Relaxed surfaces of Te2As23S24Br23 (P1)

Miller indices refer to the conventional cell with roughly a = 16.5 Å, b = 11.8 Å, c = 9.1 Å, alpha = 90.0°, beta = 93.8°, gamma = 90.0°. A slab's termination, or an adsorbate's site, needn't be the most stable one. Unless it was free, the lattice is the bulk crystal's, which may come from another functional.

A (201) slab (46 As, 46 Br, 48 S and 4 Te atoms), relaxed in r2SCAN+rVV10 with the first 48 atoms held:
144
Lattice="12.0393 0 0 0.049 25.799 0 0 0 24.0512" pbc="T T F"
S 4.213 0.628 10.302
S 0.231 0.655 10.307
S 1.874 7.134 10.317
S 9.894 7.138 10.321
S 5.896 7.156 10.319
S 0.235 13.58 10.28
S 4.217 13.619 10.286
S 8.24 13.602 10.284
S 1.931 20.019 10.278
S 5.863 20.001 10.288
S 8.147 0.635 10.411
S 9.906 20.083 10.361
Br 3.86 17.105 10.681
Br 0.087 4.269 10.802
Br 4.112 4.261 10.789
Br 8.095 4.269 10.801
Br 2 10.711 10.769
Br 5.995 10.714 10.767
Br 10.016 10.725 10.777
Br 2.033 23.647 10.829
Te 11.96 17.076 10.871
Br 8.194 17.162 10.937
Br 5.997 23.602 10.852
Br 10.033 23.683 10.865
Br 3.972 8.594 13.114
Br 12 8.61 13.13
Br 7.998 21.528 13.141
Br 2.057 2.131 13.16
Br 10.089 2.128 13.161
Br 6.076 2.161 13.167
Br 7.98 8.64 13.175
Br 9.992 15.041 13.25
Br 1.996 15.078 13.217
Br 4.01 21.471 13.189
Br 12.029 21.477 13.216
Br 5.967 15.397 13.264
S 3.956 12.303 13.55
S 7.576 12.276 13.637
S 10.217 5.748 13.655
S 2.178 5.765 13.655
S 6.173 5.788 13.665
S 11.824 12.156 13.736
S 2.221 18.614 13.672
S 6.173 18.562 13.665
S 10.193 18.662 13.732
S 3.909 25.132 13.686
S 7.914 25.129 13.691
S 11.92 25.112 13.696
Br 4.019 15.591 7.122
Br 12.046 15.608 7.145
Br 4.007 2.657 7.196
Br 7.981 2.727 7.154
Br 11.999 2.664 7.212
Br 2.067 9.126 7.178
Br 10.101 9.13 7.183
Br 6.093 9.155 7.184
Br 8.024 15.644 7.196
Br 2.026 22.107 7.217
Br 10.025 22.07 7.248
Br 5.988 22.466 7.279
S 3.978 19.32 7.548
S 7.578 19.285 7.623
S 3.89 6.337 7.693
S 7.895 6.342 7.694
S 11.895 6.32 7.704
S 2.219 12.768 7.661
S 6.214 12.792 7.673
S 10.255 12.752 7.661
S 11.853 19.17 7.742
S 2.251 25.616 7.692
S 6.226 25.566 7.699
S 10.231 25.653 7.745
As 5.662 18.301 8.77
As 2.679 14.644 8.93
As 3.502 21.031 8.928
As 2.597 1.653 8.978
As 10.693 1.69 9.01
As 1.435 5.323 9.03
As 9.467 5.337 9.014
As 5.463 5.36 9.018
As 3.413 8.18 8.973
As 7.44 8.195 8.971
As 11.441 8.174 8.977
As 0.647 11.756 8.978
As 4.63 11.796 8.997
As 8.68 11.781 8.995
As 6.673 14.629 8.951
As 10.727 14.612 8.956
As 7.472 20.993 8.984
As 11.498 21.017 8.974
As 4.677 24.469 9.01
As 0.687 24.591 9.021
Te 6.47 1.755 9.066
As 1.538 18.14 9.058
As 8.682 24.605 9.058
As 9.937 18.008 9.406
As 5.681 11.313 14.735
As 6.641 7.618 14.95
As 2.644 7.652 14.939
As 3.483 14.007 14.938
As 3.389 1.175 14.966
As 7.421 1.181 14.968
As 11.423 1.163 14.967
As 0.614 4.752 14.955
As 4.592 4.781 14.984
As 8.648 4.768 14.975
As 10.692 7.617 14.96
As 7.446 14.009 14.992
As 11.471 13.981 14.981
As 4.65 17.449 14.996
As 0.672 17.577 15.006
As 2.607 20.435 14.966
Te 6.473 20.527 15.039
As 10.712 20.479 15.003
As 1.451 24.104 15.025
As 5.474 24.143 15.012
As 9.481 24.115 15.012
As 1.518 11.104 15.089
As 8.664 17.599 15.056
As 9.892 10.996 15.389
S 1.835 0.136 16.303
S 9.856 0.138 16.304
S 5.856 0.158 16.304
S 0.203 6.574 16.268
S 4.185 6.603 16.276
S 8.223 6.588 16.269
S 1.907 13.008 16.279
S 5.837 12.992 16.28
S 0.254 19.448 16.293
S 4.238 19.413 16.289
S 9.843 13.07 16.352
S 8.156 19.435 16.403
Br 1.984 3.688 16.739
Br 5.975 3.718 16.749
Br 10.002 3.7 16.748
Br 3.701 10.014 16.659
Br 5.977 16.593 16.84
Br 2.022 16.654 16.811
Br 0.101 23.072 16.796
Br 4.128 23.06 16.78
Br 8.105 23.073 16.793
Br 8.161 10.127 16.929
Te 11.889 10.101 16.889
Br 10.006 16.701 16.863

A (101) slab (46 As, 46 Br, 48 S and 4 Te atoms), relaxed in r2SCAN+rVV10 with the first 90 atoms held:
144
Lattice="12.0393 0 0 0.0135 19.7181 0 0 0 32.9274" pbc="T T F"
As 5.659 11.597 11.765
As 1.514 11.526 12.1
Br 1.998 17.313 12.113
Br 5.962 17.278 12.148
Br 9.997 17.358 12.136
S 2.178 5.996 12.403
S 6.173 6.021 12.406
S 10.217 5.98 12.408
As 9.902 11.517 12.452
S 1.896 13.689 12.689
S 5.827 13.675 12.704
S 9.87 13.775 12.749
Br 2.057 2.384 13.035
Br 6.076 2.414 13.032
Br 10.089 2.381 13.036
As 2.635 8.169 13.053
As 6.631 8.157 13.075
As 10.686 8.15 13.088
As 0.605 5.419 13.954
As 8.642 5.448 13.964
As 4.589 5.463 13.963
Br 3.824 11.035 13.958
Te 11.925 11.065 14.147
Br 8.158 11.167 14.184
S 3.874 19.595 14.385
S 7.879 19.593 14.39
S 11.885 19.578 14.4
S 0.2 7.554 14.645
S 4.182 7.593 14.639
S 8.204 7.576 14.642
Br 3.975 15.956 15.022
Br 7.963 15.996 14.959
Br 11.993 15.97 15.046
As 3.391 2.015 15.058
As 7.424 2.021 15.058
As 11.424 2.005 15.062
As 5.443 19.048 15.939
As 9.451 19.024 15.949
Br 1.965 4.969 15.981
Br 5.959 4.971 15.978
Br 9.98 4.985 15.985
As 1.42 19.016 15.963
S 2.186 13.38 16.35
S 6.137 13.329 16.358
S 10.157 13.444 16.391
S 1.838 1.424 16.637
S 5.861 1.445 16.632
S 9.858 1.429 16.639
Br 5.931 10.191 16.936
Br 9.956 9.847 17.031
Br 1.961 9.873 16.989
As 2.565 15.516 17.029
Te 6.445 15.623 17.077
As 10.671 15.568 17.056
As 0.619 12.801 17.918
As 4.592 12.693 17.952
As 8.615 12.829 17.954
Br 4.09 18.547 17.959
Br 0.066 18.558 17.968
Br 8.073 18.559 17.967
S 3.921 7.33 18.148
S 7.54 7.33 18.239
S 11.789 7.247 18.37
S 4.191 14.938 18.597
S 0.209 14.965 18.593
S 8.125 14.977 18.699
Br 3.936 3.663 18.858
Br 7.945 3.725 18.902
Br 11.965 3.684 18.869
As 3.455 9.378 18.951
As 7.395 9.39 18.986
As 11.444 9.381 18.995
As 5.624 6.733 19.595
As 1.479 6.662 19.929
Br 1.962 12.448 19.942
Br 5.927 12.413 19.978
Br 9.962 12.494 19.966
S 2.143 1.132 20.232
S 10.182 1.115 20.238
S 6.137 1.157 20.235
As 9.867 6.652 20.282
S 1.86 8.825 20.519
S 5.792 8.81 20.533
S 9.835 8.911 20.578
As 2.6 3.305 20.883
As 6.595 3.292 20.904
As 10.65 3.286 20.918
Br 2.035 17.238 20.864
Br 10.067 17.235 20.865
Br 6.054 17.268 20.862
Br 7.98 1.249 7.213
Br 4.008 1.177 7.269
Br 12.006 1.193 7.294
S 6.183 18.2 8.542
S 2.204 18.251 8.521
S 10.18 18.318 8.562
Br 1.998 14.756 9.145
Br 5.95 15.178 9.071
As 2.584 0.651 9.216
As 10.679 0.708 9.236
Br 9.994 14.745 9.187
Te 6.445 0.78 9.252
As 4.648 17.535 10.136
As 0.653 17.67 10.113
As 8.646 17.712 10.149
S 3.961 12.201 10.302
S 7.553 12.216 10.37
S 11.817 12.114 10.529
S 0.201 0.098 10.796
S 4.196 0.086 10.787
S 8.11 0.133 10.898
Br 3.971 8.522 11.033
Br 12 8.546 11.049
Br 7.978 8.596 11.084
As 3.475 14.247 11.104
As 11.475 14.247 11.143
As 7.464 14.236 11.2
As 0.584 0.554 21.791
As 4.569 0.591 21.813
As 8.614 0.58 21.802
Br 3.722 6.128 21.773
Te 11.872 6.238 21.975
Br 8.136 6.299 22.014
S 11.886 14.708 22.25
S 3.862 14.717 22.252
S 7.864 14.716 22.252
S 0.173 2.698 22.471
S 4.151 2.729 22.47
S 8.18 2.716 22.469
As 3.379 16.848 22.885
As 7.404 16.848 22.891
As 11.415 16.839 22.884
Br 1.95 0.117 23.804
Br 5.945 0.149 23.808
Br 9.966 0.134 23.807
As 1.379 14.171 23.881
As 5.39 14.182 23.887
As 9.4 14.174 23.88
S 1.819 16.318 24.481
S 5.841 16.329 24.483
S 9.848 16.319 24.479
Br 8.035 13.746 25.815
Br 12.044 13.743 25.812
Br 4.02 13.762 25.822

A (100) slab (23 As, 23 Br, 24 S and 2 Te atoms), relaxed in r2SCAN+rVV10 with the first 33 atoms held:
72
Lattice="9.2174 0 0 -0.0463 12.0392 0 0 0 29.3861" pbc="T T F"
S 2.041 3.95 11.306
S 2.104 7.57 11.354
S 2.243 11.82 11.353
As 3.578 5.659 11.562
As 3.915 1.516 11.678
As 4.187 9.905 11.857
Br 5.744 3.833 12.242
Te 5.857 11.934 12.367
Br 5.849 8.167 12.473
Br 8.939 1.982 12.854
Br 8.958 9.977 12.855
Br 8.711 5.951 13.097
As 1.643 3.483 13.469
As 1.651 7.423 13.498
As 1.649 11.472 13.495
S 3.273 1.895 13.827
S 3.278 5.826 13.822
S 3.247 9.869 13.931
S 6.544 2.198 15.496
S 6.563 6.149 15.457
S 6.515 10.169 15.572
As 8.188 0.637 15.832
As 8.258 4.611 15.758
As 8.173 8.632 15.875
Br 0.871 1.988 16.6
Br 0.904 5.952 16.589
Br 0.836 9.987 16.652
Br 4.05 3.977 16.983
Br 3.961 7.964 16.984
Br 4.033 11.995 17.008
As 5.993 2.575 17.669
As 5.957 10.681 17.727
Te 5.962 6.455 17.785
S 7.081 2.15 7.094
S 7.055 6.154 7.133
S 7.064 10.17 7.092
As 8.753 0.626 7.474
As 8.718 4.61 7.52
As 8.72 8.643 7.523
Br 1.433 1.986 8.147
Br 1.419 5.972 8.152
Br 1.397 9.996 8.186
Br 4.561 3.964 8.537
Br 4.549 7.965 8.644
Br 4.527 11.983 8.569
As 6.471 2.627 9.255
As 6.482 6.621 9.283
As 6.484 10.668 9.253
S 8.162 0.183 9.622
S 8.122 4.164 9.657
S 8.12 8.187 9.662
S 7.614 0.224 18.035
S 7.612 4.21 18.02
S 7.667 8.139 18.103
S 1.574 3.868 19.726
S 1.572 7.875 19.724
S 1.567 11.887 19.711
As 3.258 1.401 20.088
As 3.205 5.418 20.112
As 3.214 9.432 20.089
Br 5.181 0.073 20.791
Br 5.155 4.091 20.784
Br 5.145 8.09 20.801
Br 8.323 2.037 21.234
Br 8.295 10.076 21.222
Br 8.3 6.062 21.254
As 1.006 3.397 21.866
As 0.991 7.437 21.868
As 0.983 11.44 21.852
S 2.687 1.878 22.244
S 2.654 9.909 22.244
S 2.655 5.901 22.263

A (001) slab (46 As, 46 Br, 48 S and 4 Te atoms), relaxed in r2SCAN+rVV10 with the first 79 atoms held:
144
Lattice="12.0393 0 0 -0.0219 16.791 0 0 0 34.2289" pbc="T T F"
Br 1.961 10.793 11.78
Br 9.956 10.79 11.83
Br 1.965 5.985 13.176
Br 5.959 5.986 13.172
Br 9.98 6.001 13.172
Br 1.962 14.448 13.192
Br 5.927 14.434 13.24
Br 9.962 14.5 13.192
As 3.391 2.941 13.736
As 7.424 2.946 13.733
As 11.424 2.934 13.745
As 3.455 11.27 13.747
As 7.395 11.297 13.772
As 11.444 11.293 13.785
S 3.921 9.084 13.992
S 3.86 0.736 14.138
S 7.865 0.737 14.143
S 7.54 9.126 14.072
S 11.871 0.728 14.159
S 11.789 9.114 14.227
S 1.838 3.154 15.408
S 5.861 3.171 15.394
S 9.858 3.16 15.408
S 1.86 11.512 15.392
S 5.792 11.506 15.411
S 9.835 11.615 15.404
As 5.624 9.23 15.55
As 1.407 0.959 15.804
As 5.429 0.977 15.768
As 9.437 0.96 15.788
As 1.479 9.323 15.879
As 9.867 9.479 16.195
Br 3.936 6.171 16.33
Br 7.945 6.247 16.34
Br 11.965 6.195 16.33
Br 7.927 14.611 16.324
Br 3.94 14.605 16.398
Br 11.958 14.628 16.413
Br 0.052 1.49 17.791
Br 4.077 1.475 17.788
Br 8.06 1.489 17.79
Br 3.789 9.755 17.751
Te 11.89 9.87 17.905
Br 8.123 9.978 17.89
As 2.6 6.798 18.288
As 6.595 6.797 18.312
As 10.65 6.798 18.328
As 2.53 15.151 18.379
As 10.636 15.21 18.379
Te 6.41 15.268 18.371
S 2.143 4.573 18.726
S 6.137 4.596 18.716
S 10.182 4.561 18.738
S 2.15 12.945 18.774
S 6.102 12.904 18.805
S 10.122 13.021 18.781
S 0.164 6.996 19.982
S 4.146 7.028 19.959
S 8.169 7.015 19.969
S 0.174 15.393 20.019
S 4.156 15.371 20.035
S 8.089 15.453 20.107
As 0.57 4.786 20.367
As 4.553 4.828 20.354
As 8.606 4.816 20.362
As 0.584 13.164 20.431
As 4.557 13.085 20.511
As 8.579 13.206 20.45
Br 5.896 10.397 20.78
Br 2.022 1.671 20.969
Br 6.04 1.697 20.953
Br 10.053 1.67 20.971
Br 1.925 10.141 20.975
Br 9.921 10.138 21.024
Br 1.929 5.333 22.37
Br 5.924 5.333 22.366
Br 9.945 5.349 22.366
Br 1.927 13.796 22.386
Br 9.926 13.847 22.386
Br 7.954 15.318 7.143
Br 3.965 6.979 7.179
Br 7.994 6.979 7.187
Br 11.999 6.999 7.198
Br 3.989 15.284 7.227
Br 11.986 15.294 7.238
As 2.609 7.442 9.123
As 6.621 7.438 9.12
As 10.639 7.45 9.143
As 2.557 15.747 9.184
As 10.659 15.8 9.177
Te 6.43 15.881 9.164
S 6.163 5.246 9.508
S 2.149 5.25 9.515
S 10.183 5.257 9.521
S 6.139 13.522 9.636
S 2.174 13.554 9.591
S 10.144 13.627 9.594
S 0.132 7.68 10.84
S 4.145 7.676 10.812
S 8.143 7.678 10.823
S 0.179 16.017 10.838
S 4.165 16.005 10.843
S 8.095 16.095 10.915
As 0.603 5.491 11.198
As 4.607 5.488 11.177
As 8.63 5.494 11.195
As 0.62 13.804 11.271
As 8.615 13.855 11.284
Br 5.914 11.068 11.443
As 4.599 13.72 11.35
Br 10.09 2.344 11.75
Br 6.076 2.352 11.731
Br 2.049 2.346 11.752
Br 5.893 13.793 22.419
As 3.368 2.266 22.946
As 11.402 2.26 22.949
As 7.392 2.266 22.951
As 3.438 10.611 22.967
As 11.402 10.493 23.06
As 7.526 10.642 23.094
S 3.906 8.43 23.238
S 7.503 8.436 23.253
S 3.844 0.087 23.377
S 7.85 0.085 23.379
S 11.872 0.082 23.38
S 11.739 8.404 23.501
S 1.805 2.549 24.599
S 9.831 2.547 24.597
S 5.825 2.552 24.597
S 1.908 10.912 24.628
As 5.676 8.581 24.723
S 5.862 10.848 24.679
S 9.691 10.876 24.652
As 1.361 0.37 25.078
As 5.371 0.374 25.075
As 9.384 0.369 25.075
As 1.633 8.764 25.375
As 9.89 8.755 25.561
Br 4.003 0.915 26.977
Br 8.017 0.904 26.979
Br 12.026 0.905 26.978
Br 3.54 9.018 27.034
Br 8.143 9.225 27.222
Te 11.864 9.297 27.198

A (20-1) slab (46 As, 46 Br, 48 S and 4 Te atoms), relaxed in r2SCAN+rVV10 with the first 54 atoms held:
144
Lattice="12.0393 0 0 -0.0927 24.0408 0 0 0 26.7885" pbc="T T F"
As 8.571 15.745 10.815
As 0.606 3.748 10.896
As 8.601 3.789 10.877
As 1.408 21.832 10.901
As 4.579 3.757 11.009
As 9.796 22.174 10.986
Br 9.948 5.682 11.633
Br 1.949 5.649 11.672
Br 5.913 5.677 11.714
Br 0.017 11.636 11.703
Br 4.042 11.624 11.712
Br 8.024 11.635 11.703
Br 1.894 17.614 11.714
Br 5.889 17.611 11.711
Br 9.91 17.621 11.699
Br 8.052 23.792 11.696
Br 3.718 23.542 11.778
Te 11.819 23.734 11.788
Br 5.918 2.232 13.237
Br 1.947 2.215 13.559
Br 9.943 2.251 13.593
Br 3.926 8.203 13.618
Br 7.914 8.15 13.566
Br 11.944 8.229 13.61
Br 1.986 14.184 13.611
Br 6.005 14.188 13.581
Br 10.018 14.184 13.614
Br 3.865 20.146 13.603
Br 7.874 20.203 13.552
Br 11.894 20.161 13.585
Te 6.396 10.139 14.381
As 10.622 10.108 14.431
As 3.32 16.082 14.403
As 7.353 16.083 14.397
As 11.353 16.084 14.414
As 2.529 22.048 14.384
As 6.525 22.066 14.401
As 10.579 22.078 14.411
As 3.441 4.026 14.461
As 7.381 4.063 14.456
As 11.43 4.071 14.467
As 2.516 10.07 14.476
S 1.847 5.441 15.336
S 9.821 5.517 15.264
S 0.16 11.48 15.348
S 1.767 17.498 15.317
S 5.79 17.498 15.295
S 9.787 17.502 15.313
S 0.094 23.471 15.325
S 4.075 23.474 15.285
S 8.098 23.474 15.302
S 5.778 5.452 15.353
S 4.142 11.479 15.375
S 8.076 11.586 15.358
Br 3.958 1.645 7.132
Br 7.933 1.578 7.062
Br 11.973 1.686 7.129
Br 2.013 7.616 7.147
Br 6.046 7.598 7.137
Br 11.939 13.596 7.136
Br 1.945 19.66 7.15
Br 10.064 7.593 7.172
Br 3.884 13.571 7.153
Br 7.912 13.558 7.151
Br 9.962 19.594 7.21
Te 6.399 3.5 7.981
As 10.644 3.506 8.016
As 3.368 9.442 8.028
As 7.415 9.428 8.033
As 2.532 15.398 8.034
As 6.539 15.365 8.024
As 10.584 15.414 8.021
As 11.393 21.359 8.033
As 3.368 21.459 8.01
As 2.529 3.451 8.066
As 11.411 9.431 8.051
As 7.521 21.744 8.167
S 9.702 22.922 8.808
S 0.176 4.882 8.933
S 4.163 4.868 8.945
S 8.066 4.974 8.931
S 1.832 10.879 8.929
S 5.862 10.871 8.898
S 9.854 10.867 8.932
S 4.083 16.844 8.908
S 8.079 16.836 8.881
S 0.077 16.862 8.921
S 1.804 22.864 8.895
S 5.856 23.042 9
S 3.924 20.284 9.832
S 7.448 20.325 9.803
S 10.133 2.388 9.921
S 10.13 14.315 9.947
S 2.165 2.326 9.988
S 3.823 8.337 9.952
S 7.839 8.332 9.971
S 11.853 8.342 9.987
S 2.09 14.317 9.975
S 6.1 14.3 9.973
S 11.719 20.409 10.023
S 6.115 2.321 10.072
As 5.372 9.772 10.831
As 5.558 21.616 10.774
As 1.369 9.778 10.875
As 9.388 9.76 10.871
As 4.549 15.745 10.85
As 0.543 15.759 10.865
S 3.926 2.777 16.264
S 7.494 2.856 16.28
S 10.071 8.981 16.325
S 3.811 14.959 16.322
S 7.813 14.964 16.326
S 11.831 14.962 16.337
S 2.052 20.935 16.337
S 6.046 20.945 16.32
S 10.087 20.938 16.346
S 11.763 3.014 16.387
S 2.074 8.904 16.385
S 6.172 8.906 16.459
As 5.618 4.066 17.158
As 1.333 16.393 17.25
As 5.345 16.398 17.232
As 9.349 16.398 17.247
As 4.495 22.376 17.227
As 8.549 22.376 17.241
As 0.573 10.343 17.292
As 8.538 10.399 17.278
As 0.516 22.359 17.265
As 1.575 4.477 17.384
As 9.917 4.781 17.441
As 4.703 10.208 17.681
Br 1.968 0.136 18.12
Br 5.952 0.14 18.131
Br 9.987 0.147 18.097
Br 8.214 6.439 18.144
Br 1.942 12.155 18.147
Br 9.923 12.247 18.053
Br -0.031 18.197 18.124
Br 3.986 18.211 18.102
Br 7.99 18.204 18.121
Br 3.614 5.985 18.232
Br 5.95 12.213 18.209
Te 11.92 6.237 18.329
Br 5.682 8.86 19.522

A (10-1) slab (46 As, 46 Br, 48 S and 4 Te atoms), relaxed in r2SCAN+rVV10 with the first 93 atoms held:
144
Lattice="12.0393 0 0 -0.0573 18.5739 0 0 0 34.6034" pbc="T T F"
S 3.86 1.461 12.098
S 7.865 1.465 12.103
S 11.871 1.465 12.12
As 2.6 8.783 12.703
As 6.595 8.794 12.725
As 10.65 8.802 12.738
Br 1.927 16.892 12.801
Br 5.891 16.903 12.849
Br 9.926 16.936 12.775
Br 5.896 13.144 13.087
As 1.407 2.48 13.435
As 5.429 2.478 13.395
As 9.437 2.472 13.421
Br 1.925 13.017 13.383
Br 9.921 13.039 13.428
S 4.146 9.81 14.041
S 0.164 9.794 14.078
S 8.169 9.803 14.058
S 2.143 7.066 14.186
S 6.137 7.081 14.166
S 10.182 7.061 14.202
Br 0.052 3.924 14.9
Br 4.077 3.91 14.904
Br 8.06 3.923 14.899
As 3.419 14.405 14.856
As 7.359 14.441 14.864
As 11.408 14.444 14.877
Br 7.949 0.01 15.442
Br 3.961 0.041 15.509
Br 11.98 0.069 15.51
As 0.57 8.064 15.506
As 4.553 8.094 15.474
As 8.606 8.088 15.487
S 9.799 15.525 16.125
S 3.885 12.627 16.151
S 7.505 12.703 16.199
S 1.825 15.429 16.166
S 5.756 15.434 16.186
S 11.754 12.769 16.34
As 10.658 1.547 16.931
Te 6.432 1.594 16.895
As 2.552 1.496 16.959
Br 1.929 9.53 16.976
Br 5.924 9.529 16.972
Br 9.945 9.542 16.964
As 5.588 13.525 17.432
Br 6.04 5.67 17.544
Br 2.022 5.655 17.571
Br 10.053 5.655 17.574
As 1.444 13.769 17.672
As 9.832 14.061 17.87
S 0.196 2.518 18.265
S 4.178 2.508 18.29
S 8.111 2.614 18.311
S 2.115 18.349 18.395
S 6.066 18.329 18.443
S 10.087 18.418 18.363
As 3.355 7.163 18.97
As 7.388 7.166 18.964
As 11.389 7.161 18.981
Br 3.754 15.071 19.085
Br 8.088 15.333 19.096
Te 11.854 15.247 19.162
Br 3.901 11.253 19.624
Br 7.91 11.324 19.595
Br 11.929 11.274 19.612
As 0.606 0.786 19.726
As 8.601 0.831 19.722
As 4.579 0.756 19.835
S 1.803 8.176 20.317
S 5.825 8.183 20.296
S 9.823 8.181 20.314
S 3.825 5.446 20.41
S 7.83 5.449 20.414
S 11.836 5.449 20.432
As 2.564 12.767 21.015
As 6.56 12.778 21.037
As 10.615 12.787 21.05
Br 1.949 2.302 21.112
Br 9.948 2.347 21.086
Br 5.913 2.314 21.161
Br 5.861 17.128 21.399
As 1.371 6.464 21.747
As 5.394 6.462 21.707
As 9.402 6.457 21.733
Br 1.89 17.001 21.695
Br 9.885 17.024 21.74
S 0.129 13.778 22.389
S 4.111 13.794 22.353
S 8.134 13.788 22.369
S 10.147 11.046 22.514
S 2.107 11.05 22.497
S 6.102 11.066 22.477
Br 3.95 14.576 7.24
Br 7.924 14.555 7.162
Br 11.958 14.602 7.24
Te 6.398 16.07 8.616
As 2.519 15.978 8.691
As 10.628 16.023 8.659
Br 2.041 1.737 9.231
Br 6.074 1.734 9.207
Br 10.086 1.732 9.231
S 4.134 17.04 9.989
S 0.149 17.05 9.976
S 8.062 17.148 10.007
S 10.123 14.359 10.118
S 2.141 14.296 10.153
S 6.098 14.282 10.217
As 3.399 3.16 10.668
As 7.435 3.162 10.662
As 11.435 3.159 10.679
Br 3.949 7.361 11.254
Br 7.959 7.377 11.273
Br 11.986 7.38 11.267
As 0.587 15.358 11.479
As 8.594 15.402 11.468
As 4.559 15.332 11.594
S 1.867 4.198 12.014
S 5.889 4.204 11.992
S 9.884 4.2 12.01
Br 0.008 7.847 23.19
Br 4.032 7.848 23.166
Br 8.035 7.836 23.186
As 3.41 18.4 23.191
As 11.372 18.337 23.337
As 7.513 18.51 23.306
As 0.56 12.078 23.845
As 4.537 12.103 23.808
As 8.593 12.097 23.824
S 1.937 0.927 24.471
S 9.707 0.908 24.52
S 3.869 16.65 24.518
S 7.469 16.66 24.518
S 5.893 0.892 24.567
S 11.702 16.761 24.766
Br 9.934 13.521 25.237
Br 1.925 13.503 25.255
Br 5.905 13.497 25.269
As 5.649 17.512 25.72
As 1.61 18.032 26.206
As 9.861 18.115 26.378
Br 3.563 0.511 27.506
Te 11.894 0.851 27.494
Br 8.18 0.785 27.579
